Relaxed surfaces of NaSiZn2Ni6Sr4 (P-3m1)

Miller indices refer to the conventional cell with roughly a = 4.1 Å, c = 21.7 Å. A slab's termination, or an adsorbate's site, needn't be the most stable one. Unless it was free, the lattice is the bulk crystal's, which may come from another functional.

A (0001) slab (1 Na, 6 Ni, 1 Si, 4 Sr and 2 Zn atoms), relaxed in r2SCAN+rVV10 with the first 8 atoms held:
14
Lattice="4.0887 0 0 -2.0443 3.5409 0 0 0 34.1152" pbc="T T F"
Ni 2.044 1.18 13.28
Zn 0 0 13.616
Ni 0 2.361 13.931
Sr 2.044 1.18 16.206
Ni 0 2.361 18.454
Si 0 0 18.783
Ni 2.044 1.18 19.112
Sr 0 2.361 21.361
Na 0 0 7.842
Sr 0 2.361 11.162
Ni 2.044 1.18 23.618
Zn 0 0 23.944
Ni 0 2.361 24.308
Sr 2.044 1.18 26.385

A (11-20) slab (5 Na, 30 Ni, 5 Si, 20 Sr and 10 Zn atoms), relaxed in r2SCAN+rVV10:
70
Lattice="7.0818 0 0 0 22.1662 0 0 0 23.5774" pbc="T T F"
Sr 2.469 3.663 7.365
Sr 4.736 8.596 7.374
Sr 2.346 13.57 7.374
Sr 4.612 18.503 7.365
Zn 0.029 5.99 7.594
Zn 7.053 16.176 7.594
Ni 4.725 5.762 7.768
Ni 2.416 6.303 7.779
Ni 4.666 15.863 7.779
Ni 2.357 16.405 7.768
Ni 2.332 10.799 7.929
Ni 4.75 11.368 7.929
Si 0 11.083 7.964
Na 0 0 8.063
Sr 5.948 3.504 9.591
Sr 1.134 18.662 9.591
Na 3.541 0 9.72
Ni 1.186 5.568 9.688
Ni 5.95 6.266 9.713
Sr 1.208 8.511 9.663
Sr 5.873 13.655 9.663
Ni 1.132 15.9 9.713
Ni 5.896 16.598 9.688
Zn 3.565 5.903 9.782
Si 3.541 11.083 9.819
Zn 3.517 16.263 9.782
Ni 5.909 10.666 9.879
Ni 1.173 11.5 9.879
Na 0 0 11.789
Sr 2.386 3.415 11.789
Ni 4.766 5.55 11.789
Zn 0.026 5.867 11.789
Ni 2.363 6.187 11.789
Sr 4.729 8.468 11.789
Ni 2.382 10.706 11.789
Si 0 11.083 11.789
Ni 4.7 11.46 11.789
Sr 2.353 13.698 11.789
Ni 4.719 15.98 11.789
Zn 7.056 16.299 11.789
Ni 2.316 16.616 11.789
Sr 4.696 18.751 11.789
Ni 5.909 10.666 13.699
Ni 1.173 11.5 13.699
Zn 3.565 5.903 13.795
Si 3.541 11.083 13.759
Zn 3.517 16.263 13.795
Na 3.541 0 13.857
Ni 1.186 5.568 13.889
Ni 5.95 6.266 13.865
Sr 1.208 8.511 13.914
Sr 5.873 13.655 13.914
Ni 1.132 15.9 13.865
Ni 5.896 16.598 13.889
Sr 5.948 3.504 13.986
Sr 1.134 18.662 13.986
Na 0 0 15.514
Ni 2.332 10.799 15.649
Si 0 11.083 15.614
Ni 4.75 11.368 15.649
Ni 4.725 5.762 15.81
Ni 2.416 6.303 15.799
Ni 4.666 15.863 15.799
Ni 2.357 16.405 15.81
Zn 0.029 5.99 15.984
Zn 7.053 16.176 15.984
Sr 2.469 3.663 16.213
Sr 4.736 8.596 16.203
Sr 2.346 13.57 16.203
Sr 4.612 18.503 16.213

A (01-13) slab (4 Na, 24 Ni, 4 Si, 16 Sr and 8 Zn atoms), relaxed in r2SCAN+rVV10 with the first 19 atoms held:
56
Lattice="4.0887 0 0 -2.0443 24.5801 0 0 0 27.8898" pbc="T T F"
Sr 0 17.42 12.44
Ni 2.044 9.189 12.458
Sr 0 11.751 12.539
Si 2.044 14.585 12.49
Ni 2.044 19.982 12.521
Zn 0 20.776 13.45
Sr 2.044 6.683 13.659
Ni 0 14.799 13.696
Ni 0 9.113 13.803
Na 0 3.061 14.086
Ni 2.044 21.588 14.369
Ni 2.044 15.902 14.476
Sr 0 24.019 14.513
Zn 2.044 9.925 14.723
Sr 2.044 18.95 15.633
Ni 0 10.72 15.651
Sr 2.044 13.281 15.732
Si 0 16.116 15.683
Ni 0 21.512 15.715
Sr 0 20.789 7.922
Ni 2.044 18.498 8.09
Na 0 0.186 8.2
Zn 2.044 7.122 8.219
Ni 2.044 12.942 8.383
Sr 2.044 15.816 9.102
Ni 0 18.4 9.228
Ni 0 7.729 9.25
Sr 2.044 10.205 9.286
Si 0 13.117 9.428
Sr 0 5.145 10.191
Zn 2.044 19.201 10.266
Ni 2.044 7.533 10.563
Ni 2.044 13.248 10.651
Na 2.044 1.612 11.156
Ni 0 20.025 11.166
Ni 0 14.434 11.317
Sr 2.044 22.444 11.26
Zn 0 8.364 11.535
Zn 2.044 22.334 16.636
Sr 0 8.265 16.929
Ni 2.044 16.275 16.855
Na 2.044 4.507 16.98
Ni 2.044 10.662 17.018
Ni 0 17.469 17.513
Ni 0 23.162 17.605
Sr 0 0.941 17.934
Zn 0 11.501 17.907
Si 2.044 17.604 18.739
Ni 2.044 12.353 18.917
Sr 0 20.499 18.889
Ni 2.044 22.966 18.924
Sr 0 14.926 19.071
Ni 0 17.778 19.784
Zn 0 23.576 19.95
Ni 0 12.264 20.062
Sr 2.044 10.052 20.28

A (10-12) slab (4 Na, 24 Ni, 4 Si, 16 Sr and 8 Zn atoms), relaxed in r2SCAN+rVV10:
56
Lattice="4.0887 0 0 0 23.27 0 0 0 28.6641" pbc="T T F"
Zn 0 5.731 7.623
Sr 2.044 2.984 7.925
Sr 0 13.469 7.851
Ni 2.044 11.346 8.709
Ni 0 16.162 8.681
Ni 2.044 5.524 8.808
Na 2.044 22.237 9.34
Ni 2.044 15.423 9.531
Si 0 10.729 9.571
Ni 0 4.552 9.688
Sr 2.044 18.102 9.995
Sr 0 7.5 10.421
Ni 2.044 9.89 10.501
Zn 0 15.463 10.866
Zn 2.044 4.522 10.968
Sr 2.044 12.696 11.334
Sr 0 1.846 11.378
Ni 0 10.173 11.776
Ni 2.044 15.477 12.1
Ni 0 4.491 12.192
Na 0 21.06 12.476
Si 2.044 9.445 12.729
Ni 2.044 3.495 13.141
Ni 0 14.562 13.082
Ni 0 8.764 13.669
Sr 0 17.216 13.769
Sr 2.044 6.31 13.958
Zn 2.044 14.477 14.312
Zn 0 3.405 14.352
Sr 0 11.572 14.706
Sr 2.044 0.666 14.895
Ni 2.044 9.118 14.995
Ni 0 14.387 15.523
Ni 2.044 3.32 15.582
Si 0 8.437 15.935
Na 2.044 20.092 16.188
Ni 2.044 13.391 16.472
Ni 0 2.405 16.564
Ni 2.044 7.709 16.888
Sr 0 5.186 17.33
Sr 2.044 16.036 17.286
Zn 0 13.36 17.696
Zn 2.044 2.419 17.798
Ni 0 7.992 18.163
Sr 2.044 10.382 18.243
Sr 0 23.05 18.669
Ni 2.044 13.33 18.976
Ni 0 2.459 19.133
Si 2.044 7.153 19.093
Na 0 18.915 19.324
Ni 0 12.358 19.856
Ni 2.044 1.72 19.983
Ni 0 6.536 19.956
Sr 0 14.898 20.739
Sr 2.044 4.413 20.813
Zn 2.044 12.151 21.041

A (01-12) slab (4 Na, 24 Ni, 4 Si, 16 Sr and 8 Zn atoms), relaxed in r2SCAN+rVV10 with the first 24 atoms held:
56
Lattice="4.0887 0 0 0 23.27 0 0 0 29.1195" pbc="T T F"
Ni 0 7.372 12.101
Ni 2.044 18.313 12.323
Sr 2.044 9.898 12.533
Sr 0 20.701 12.799
Na 2.044 1.078 12.873
Sr 0 4.724 12.947
Si 0 12.713 12.873
Sr 2.044 15.527 13.213
Ni 2.044 7.112 13.424
Ni 0 18.053 13.645
Ni 2.044 12.759 14.098
Zn 0 7.79 14.446
Zn 2.044 18.713 14.674
Ni 0 13.744 15.022
Ni 2.044 8.449 15.474
Ni 0 19.391 15.696
Sr 0 10.976 15.906
Na 0 2.155 16.246
Si 2.044 13.79 16.246
Sr 2.044 21.779 16.172
Sr 2.044 5.802 16.32
Sr 0 16.605 16.586
Ni 0 8.189 16.797
Ni 2.044 19.131 17.018
Zn 0 5.933 7.619
Ni 0 11.665 8.577
Ni 2.044 6.395 8.718
Sr 0 8.834 9.093
Ni 0 17.202 9.065
Sr 2.044 19.495 9.222
Sr 2.044 3.719 9.338
Si 2.044 11.688 9.637
Sr 0 14.406 9.691
Na 0 0.05 9.827
Ni 0 6.009 9.998
Ni 2.044 16.953 10.178
Ni 0 11.644 10.866
Zn 2.044 6.693 11.072
Zn 0 17.617 11.311
Ni 2.044 12.726 11.692
Ni 0 13.777 17.428
Zn 2.044 8.886 17.809
Zn 0 19.81 18.047
Ni 2.044 14.858 18.253
Ni 0 9.55 18.941
Ni 2.044 20.494 19.122
Na 2.044 3.183 19.293
Sr 2.044 12.097 19.429
Si 0 14.814 19.483
Sr 0 22.784 19.781
Sr 0 7.008 19.897
Sr 2.044 17.668 20.027
Ni 2.044 9.301 20.055
Ni 0 20.108 20.401
Ni 2.044 14.838 20.542
Zn 2.044 20.57 21.5

A (01-11) slab (3 Na, 18 Ni, 3 Si, 12 Sr and 6 Zn atoms), relaxed in r2SCAN+rVV10 with the first 16 atoms held:
42
Lattice="4.0887 0 0 -2.0443 22.4472 0 0 0 25.5922" pbc="T T F"
Ni 0 5.883 10.899
Si 2.044 11.503 11.197
Ni 0 17.123 11.494
Zn 2.044 6.4 12.012
Sr 0 14.234 11.956
Sr 2.044 19.412 12.324
Ni 0 11.364 12.414
Ni 2.044 16.667 12.762
Na 2.044 0.559 12.945
Ni 0 6.897 13.128
Ni 2.044 12.2 13.476
Sr 0 4.152 13.566
Sr 2.044 9.33 13.934
Zn 0 17.164 13.878
Ni 2.044 6.441 14.396
Si 0 12.061 14.693
Si 0 11.12 8.037
Ni 2.044 16.552 8.11
Sr 2.044 13.716 8.208
Zn 0 6.002 8.504
Sr 0 18.783 8.633
Ni 2.044 10.967 8.968
Ni 0 16.115 9.152
Ni 2.044 6.304 9.642
Na 2.044 22.398 9.748
Sr 2.044 3.625 9.907
Ni 0 11.792 10.126
Sr 0 8.777 10.232
Zn 2.044 16.573 10.398
Ni 2.044 17.741 15.022
Zn 0 7.019 15.488
Sr 2.044 14.823 15.621
Ni 2.044 11.88 15.856
Sr 0 19.956 15.997
Na 0 1.213 16.181
Ni 0 17.258 16.258
Ni 2.044 7.567 16.711
Ni 0 12.732 16.74
Sr 2.044 4.89 17.263
Zn 2.044 17.554 17.404
Sr 0 9.957 17.479
Ni 0 7.152 17.772

A (01-13) slab (4 Na, 24 Ni, 4 Si, 16 Sr and 8 Zn atoms), relaxed in r2SCAN+rVV10 with the first 33 atoms held:
56
Lattice="4.0887 0 0 -2.0443 24.5801 0 0 0 31.0829" pbc="T T F"
Sr 0 17.42 12.44
Ni 2.044 9.189 12.458
Sr 0 11.751 12.539
Si 2.044 14.585 12.49
Ni 2.044 19.982 12.521
Zn 0 20.776 13.45
Sr 2.044 6.683 13.659
Ni 0 14.799 13.696
Ni 0 9.113 13.803
Na 0 3.061 14.086
Ni 2.044 21.588 14.369
Ni 2.044 15.902 14.476
Sr 0 24.019 14.513
Zn 2.044 9.925 14.723
Sr 2.044 18.95 15.633
Ni 0 10.72 15.651
Sr 2.044 13.281 15.732
Si 0 16.116 15.683
Ni 0 21.512 15.715
Zn 2.044 22.306 16.643
Sr 0 8.213 16.852
Ni 2.044 16.329 16.889
Ni 2.044 10.643 16.997
Na 2.044 4.591 17.279
Ni 0 23.118 17.562
Sr 0 0.969 17.706
Ni 0 17.432 17.67
Zn 0 11.456 17.916
Ni 2.044 12.25 18.844
Sr 0 20.48 18.827
Sr 0 14.812 18.926
Si 2.044 17.646 18.876
Ni 2.044 23.042 18.908
Sr 0 20.701 7.89
Na 2.044 24.428 8.024
Ni 2.044 18.423 8.105
Sr 2.044 15.765 9.062
Ni 0 18.345 9.24
Si 0 13.152 9.651
Zn 2.044 19.178 10.268
Ni 2.044 13.336 10.53
Na 2.044 1.556 11.085
Ni 0 20.011 11.163
Sr 2.044 22.427 11.244
Ni 0 14.509 11.375
Zn 0 8.54 11.482
Zn 0 23.685 19.883
Ni 0 17.841 20.048
Sr 2.044 9.857 20.162
Ni 0 12.208 20.218
Ni 2.044 18.947 20.608
Zn 2.044 13.089 21.087
Ni 0 14.021 22.057
Sr 2.044 16.559 22.152
Ni 2.044 13.974 23.2
Sr 0 11.756 23.495

A (10-10) slab (3 Na, 18 Ni, 3 Si, 12 Sr and 6 Zn atoms), relaxed in r2SCAN+rVV10 with the first 14 atoms held:
42
Lattice="4.0887 0 0 0 22.1662 0 0 0 24.8424" pbc="T T F"
Na 2.044 0 11.241
Zn 2.044 5.916 11.241
Si 2.044 11.083 11.241
Zn 2.044 16.251 11.241
Sr 0 3.451 12.421
Ni 0 6.231 12.421
Ni 0 10.754 12.421
Sr 0 13.661 12.421
Ni 0 16.586 12.421
Ni 2.044 5.58 13.602
Sr 2.044 8.506 13.602
Ni 2.044 11.412 13.602
Ni 2.044 15.936 13.602
Sr 2.044 18.715 13.602
Zn 0 6.084 7.695
Zn 0 16.42 7.691
Na 0 0.021 8.109
Si 0 11.142 8.063
Sr 2.044 13.703 8.63
Sr 2.044 3.506 8.715
Ni 2.044 6.19 8.878
Ni 2.044 16.546 8.882
Ni 2.044 10.858 8.958
Sr 0 8.511 9.883
Sr 0 18.693 9.904
Ni 0 5.533 10.02
Ni 0 15.91 10.026
Ni 0 11.519 10.223
Si 0 11.094 14.671
Na 0 0.017 14.781
Zn 0 5.972 14.771
Zn 0 16.301 14.774
Ni 2.044 10.725 15.877
Ni 2.044 6.319 16.063
Ni 2.044 16.596 16.063
Sr 2.044 3.589 16.211
Sr 2.044 13.678 16.209
Ni 0 11.397 16.809
Ni 0 5.749 17.048
Ni 0 15.963 17.048
Sr 0 8.562 17.192
Sr 0 18.631 17.225

A (10-11) slab (3 Na, 18 Ni, 3 Si, 12 Sr and 6 Zn atoms), relaxed in r2SCAN+rVV10 with the first 19 atoms held:
42
Lattice="4.0887 0 0 2.0443 22.4472 0 0 0 27.52" pbc="T T F"
Ni 4.089 15.364 11.612
Sr 4.089 2.663 11.973
Si 2.044 10.386 12.012
Sr 4.089 18.109 12.05
Ni 4.089 5.408 12.412
Zn 2.044 15.489 12.827
Ni 4.089 9.875 13.125
Ni 2.044 4.58 13.475
Sr 4.089 12.745 13.584
Na 2.044 21.33 13.76
Sr 2.044 7.468 13.936
Ni 4.089 15.633 14.045
Ni 2.044 10.338 14.395
Zn 4.089 4.724 14.693
Ni 2.044 14.805 15.108
Sr 2.044 2.104 15.47
Si 4.089 9.827 15.508
Sr 2.044 17.55 15.547
Ni 2.044 4.849 15.908
Zn 4.089 5.993 7.721
Sr 2.044 3.301 8.408
Ni 2.044 5.958 8.9
Ni 4.089 5.085 9.926
Ni 2.044 10.449 9.863
Sr 2.044 13.338 10.086
Sr 4.089 8.074 10.256
Na 4.089 21.979 10.417
Ni 2.044 16.12 10.651
Ni 4.089 10.952 10.972
Zn 2.044 5.255 11.18
Zn 4.089 14.958 16.341
Ni 2.044 9.223 16.436
Ni 4.089 4.064 16.857
Na 4.089 20.698 17.092
Sr 2.044 12.153 17.283
Sr 4.089 6.804 17.602
Ni 2.044 15.147 17.599
Ni 4.089 9.658 17.796
Si 2.044 9.235 18.628
Ni 4.089 14.311 18.632
Sr 4.089 16.956 19.111
Zn 2.044 14.267 19.815

A (10-13) slab (4 Na, 24 Ni, 4 Si, 16 Sr and 8 Zn atoms), relaxed in r2SCAN+rVV10 with the first 22 atoms held:
56
Lattice="4.0887 0 0 2.0443 24.5801 0 0 0 27.9234" pbc="T T F"
Ni 4.089 7.658 11.815
Zn 4.089 2.274 11.853
Sr 2.044 5.12 11.908
Ni 4.089 13.35 11.926
Sr 4.089 24.122 11.852
Na 4.089 19.989 12.49
Ni 2.044 2.048 13.054
Sr 4.089 10.279 13.071
Zn 2.044 13.124 13.126
Sr 4.089 15.857 13.127
Ni 2.044 7.741 13.164
Ni 4.089 0.952 13.837
Si 4.089 6.934 14.086
Ni 4.089 12.917 14.336
Zn 2.044 0.744 15.046
Ni 2.044 6.128 15.009
Sr 2.044 22.591 15.046
Sr 4.089 3.59 15.101
Ni 2.044 11.82 15.119
Na 2.044 18.459 15.683
Ni 4.089 0.518 16.247
Sr 2.044 8.748 16.265
Ni 4.089 15.607 7.891
Si 4.089 9.723 7.991
Sr 4.089 1.283 8.6
Sr 4.089 6.656 8.654
Ni 2.044 9.152 8.697
Ni 2.044 14.896 8.718
Zn 2.044 4.02 8.799
Sr 2.044 11.945 9.549
Sr 2.044 17.428 9.454
Na 2.044 21.583 9.48
Ni 4.089 3.704 9.915
Zn 4.089 14.743 9.992
Ni 4.089 9.276 10.135
Ni 2.044 2.445 10.58
Si 2.044 8.507 10.932
Ni 2.044 14.431 11.145
Ni 4.089 6.245 16.325
Zn 4.089 11.597 16.365
Sr 2.044 14.287 16.388
Ni 4.089 24.038 17.042
Si 2.044 5.463 17.142
Ni 2.044 11.396 17.622
Ni 4.089 4.625 18.119
Zn 2.044 23.754 18.204
Ni 4.089 10.135 18.285
Sr 2.044 2.004 18.514
Na 4.089 16.899 18.696
Sr 4.089 21.102 18.788
Ni 2.044 4.857 19.215
Zn 2.044 9.802 19.395
Sr 4.089 7.16 19.542
Ni 4.089 23.656 19.485
Sr 4.089 12.544 19.613
Ni 2.044 22.961 20.329

A (10-14) slab (4 Na, 24 Ni, 4 Si, 16 Sr and 8 Zn atoms), relaxed in r2SCAN+rVV10 with the first 22 atoms held:
56
Lattice="4.0887 0 0 0 26.3049 0 0 0 27.1791" pbc="T T F"
Ni 2.044 24.017 11.72
Ni 0 4.532 11.876
Sr 2.044 7.063 12.093
Zn 0 9.881 12.492
Sr 2.044 20.951 12.563
Si 2.044 3.62 12.694
Na 2.044 16.772 12.694
Sr 2.044 12.593 12.825
Zn 0 23.664 12.895
Sr 2.044 0.177 13.295
Ni 0 2.707 13.511
Ni 2.044 9.528 13.668
Ni 2.044 23.293 14.059
Ni 0 8.344 14.312
Ni 0 22.11 14.704
Ni 2.044 2.626 14.86
Sr 0 5.156 15.076
Zn 2.044 7.974 15.476
Sr 0 19.045 15.547
Si 0 1.713 15.678
Na 0 14.866 15.678
Zn 2.044 21.757 15.879
Ni 2.044 12.805 7.506
Ni 2.044 0.309 7.983
Ni 0 12.003 8.259
Ni 0 26.019 8.824
Sr 0 8.922 8.971
Ni 2.044 6.481 9.243
Sr 0 14.465 9.251
Sr 0 23.164 9.361
Zn 2.044 11.761 9.516
Sr 0 2.307 9.843
Si 0 5.662 9.896
Na 0 18.674 9.884
Zn 2.044 25.766 10.084
Ni 2.044 4.586 10.603
Ni 0 11.363 10.641
Ni 0 25.25 11.153
Ni 2.044 10.245 11.332
Sr 0 10.637 15.869
Sr 0 24.577 16.232
Ni 2.044 0.807 16.404
Ni 0 7.623 16.725
Ni 0 21.425 17.097
Ni 2.044 6.298 17.226
Ni 2.044 20.186 17.694
Ni 0 0.797 17.757
Sr 2.044 3.137 18.171
Zn 0 5.819 18.289
Si 2.044 26.046 18.433
Na 2.044 13.066 18.46
Sr 2.044 17.339 18.767
Zn 0 19.8 18.812
Sr 2.044 8.505 18.853
Ni 0 25.194 19.085
Sr 2.044 22.773 19.222
